Relaxed surfaces of HgSnAs2 (I-42d)

Miller indices refer to the conventional cell with roughly a = 6.1 Å, c = 12.0 Å. A slab's termination, or an adsorbate's site, needn't be the most stable one. Unless it was free, the lattice is the bulk crystal's, which may come from another functional.

A (100) slab (16 As, 8 Hg and 8 Sn atoms), relaxed in r2SCAN with the first 16 atoms held:
32
Lattice="6.1511 0 0 0 12.0624 0 0 0 28.12" pbc="T T F"
As 4.613 1.508 11.733
As 1.517 4.523 11.753
As 4.613 7.539 11.774
As 1.558 10.555 11.753
Hg 0 0 13.291
Hg 3.076 3.016 13.291
Sn 0 6.031 13.291
Sn 3.076 9.047 13.291
As 1.538 1.508 14.85
As 4.634 4.523 14.829
As 1.538 7.539 14.808
As 4.593 10.555 14.829
Sn 3.076 0 16.367
Sn 0 3.016 16.367
Hg 3.076 6.031 16.367
Hg 0 9.047 16.367
Hg 5.943 0.186 8.274
As 4.122 10.541 8.498
As 1.568 1.934 8.654
Sn 2.945 0.158 10.201
Sn 5.962 3.219 10.26
Hg 5.664 9.607 10.392
Hg 3.885 5.153 10.518
As 4.82 7.453 17.833
As 4.81 1.336 17.926
As 1.469 4.452 17.907
As 1.488 10.635 18.05
Sn 2.803 8.575 18.901
Hg 3.615 3.307 19.103
Sn 6.095 5.898 19.515
As 2.161 6.905 20.856
As 3.929 5.138 20.969
